Relaxed structures from a DFT study of the reaction BH3(g) + H* → BH2* + H2(g) (exchange with a surface group; the two bonds swap partners) at a surface Si atom on H-covered Si(111)

They can include metastable forms and reference structures, such as a clean host or a free molecule. Learned potentials proposed many of the starting structures, and made any amorphous part.

A slab (BH21Si72), relaxed in r2SCAN+rVV10 with the first 27 atoms held:
94
Lattice="11.5311 0 0 -5.7655 9.9862 0 0 0 27.5" pbc="T T F"
H 0 0 6
H 3.844 0 6
H 7.687 0 6
H -1.922 3.329 6
H 1.922 3.329 6
H 5.765 3.329 6
H -3.844 6.657 6
H 0 6.657 6
H 3.844 6.657 6
Si 0 0 7.49
Si 3.844 0 7.49
Si 7.687 0 7.49
Si -1.922 3.329 7.49
Si 1.922 3.329 7.49
Si 5.765 3.329 7.49
Si -3.844 6.657 7.49
Si 0 6.657 7.49
Si 3.844 6.657 7.49
Si 0 2.219 8.275
Si 3.844 2.219 8.275
Si 7.687 2.219 8.275
Si -1.922 5.548 8.275
Si 1.922 5.548 8.275
Si 5.766 5.548 8.275
Si -3.844 8.877 8.275
Si 0 8.877 8.275
Si 3.844 8.877 8.275
Si -0.001 2.22 10.624
Si 3.846 2.22 10.624
Si 7.687 2.22 10.624
Si -1.923 5.549 10.624
Si 1.922 5.549 10.625
Si 5.767 5.55 10.624
Si -3.843 8.877 10.625
Si 0.001 8.877 10.626
Si 3.842 8.877 10.626
Si 1.923 1.11 11.406
Si 5.767 1.11 11.412
Si 9.608 1.11 11.412
Si -0.002 4.44 11.409
Si 3.846 4.44 11.408
Si 7.688 4.44 11.411
Si -1.92 7.767 11.413
Si 1.922 7.767 11.415
Si 5.765 7.769 11.41
Si 1.923 1.109 13.757
Si 5.769 1.11 13.765
Si 9.608 1.11 13.765
Si -0.003 4.439 13.761
Si 3.848 4.439 13.76
Si 7.688 4.44 13.764
Si -1.92 7.768 13.766
Si 1.921 7.766 13.771
Si 5.766 7.77 13.763
Si 0.003 0.003 14.547
Si 3.845 0.003 14.548
Si 1.922 3.331 14.533
Si -3.844 6.659 14.549
Si -1.922 3.329 14.553
Si 5.769 3.33 14.551
Si 0 6.654 14.56
Si 3.846 6.655 14.551
Si 1.923 9.985 14.559
Si 0.007 0.013 16.898
Si 3.843 0.008 16.899
Si -1.922 3.329 16.905
Si 5.768 3.329 16.904
Si 1.923 3.35 16.88
Si -3.842 6.664 16.9
Si -0.022 6.666 16.92
Si 3.867 6.669 16.907
Si 1.923 9.983 16.914
Si 0.01 2.234 17.66
Si 3.838 2.231 17.656
Si 7.689 2.218 17.671
Si -1.935 5.543 17.678
Si 5.778 5.546 17.672
Si 1.929 5.585 17.657
Si -3.842 8.883 17.664
Si -0.007 8.888 17.68
Si 3.857 8.89 17.674
H 0.021 2.234 19.156
H 3.827 2.236 19.152
H 7.688 2.223 19.166
H 2.15 4.953 19.166
H -1.957 5.545 19.171
H 5.779 5.549 19.167
H -3.842 8.883 19.16
H -0.031 8.905 19.173
H 3.879 8.899 19.167
H 1.962 7.034 19.264
B 1.738 5.984 19.835
H 0.587 5.786 20.095
H 2.574 5.815 20.681

A slab (BH19Si72), relaxed in r2SCAN+rVV10 with the first 27 atoms held:
92
Lattice="11.5311 0 0 -5.7655 9.9862 0 0 0 27.5" pbc="T T F"
H 0 0 6
H 3.844 0 6
H 7.687 0 6
H -1.922 3.329 6
H 1.922 3.329 6
H 5.765 3.329 6
H -3.844 6.657 6
H 0 6.657 6
H 3.844 6.657 6
Si 0 0 7.49
Si 3.844 0 7.49
Si 7.687 0 7.49
Si -1.922 3.329 7.49
Si 1.922 3.329 7.49
Si 5.765 3.329 7.49
Si -3.844 6.657 7.49
Si 0 6.657 7.49
Si 3.844 6.657 7.49
Si 0 2.219 8.275
Si 3.844 2.219 8.275
Si 7.687 2.219 8.275
Si -1.922 5.548 8.275
Si 1.922 5.548 8.275
Si 5.766 5.548 8.275
Si -3.844 8.877 8.275
Si 0 8.877 8.275
Si 3.844 8.877 8.275
Si 0 2.219 10.624
Si 3.844 2.219 10.624
Si 7.687 2.219 10.624
Si -1.922 5.547 10.624
Si 1.922 5.548 10.625
Si 5.765 5.548 10.624
Si -3.842 8.875 10.624
Si 0.001 8.877 10.624
Si 3.844 8.877 10.625
Si 1.922 1.108 11.408
Si 5.766 1.11 11.41
Si 9.609 1.11 11.411
Si 0 4.438 11.411
Si 3.844 4.438 11.411
Si 7.688 4.438 11.411
Si -1.919 7.765 11.412
Si 1.922 7.767 11.411
Si 5.767 7.767 11.408
Si 1.922 1.107 13.759
Si 5.766 1.11 13.763
Si 9.609 1.11 13.764
Si 0.001 4.436 13.764
Si 3.844 4.438 13.764
Si 7.688 4.438 13.764
Si -1.918 7.764 13.767
Si 1.925 7.767 13.764
Si 5.767 7.768 13.759
Si 0.001 -0.001 14.547
Si 3.845 -0.001 14.547
Si 1.923 3.324 14.547
Si -3.843 6.657 14.547
Si 3.848 6.659 14.548
Si 7.688 0 14.552
Si -1.921 3.329 14.553
Si 5.766 3.329 14.55
Si 0.007 6.654 14.555
Si 0 0.001 16.898
Si 3.844 0 16.898
Si 7.687 0.004 16.904
Si 1.913 3.326 16.896
Si 5.76 3.332 16.902
Si 9.607 3.329 16.906
Si -3.844 6.659 16.897
Si 0.008 6.654 16.914
Si 3.84 6.667 16.898
Si -0.003 2.217 17.667
Si 3.838 2.219 17.659
Si 7.682 2.223 17.666
Si -1.924 5.549 17.666
Si 1.953 5.529 17.696
Si 5.762 5.554 17.659
Si -3.843 8.877 17.66
Si 0 8.879 17.666
Si 3.844 8.882 17.666
H -0.001 2.208 19.162
H 3.835 2.223 19.155
H 7.683 2.221 19.162
H -1.946 5.549 19.161
H 5.759 5.554 19.155
H -3.842 8.877 19.156
H -0.011 8.898 19.161
H 3.853 8.885 19.161
B 1.488 5.779 19.601
H 0.792 4.986 20.162
H 1.793 6.782 20.173
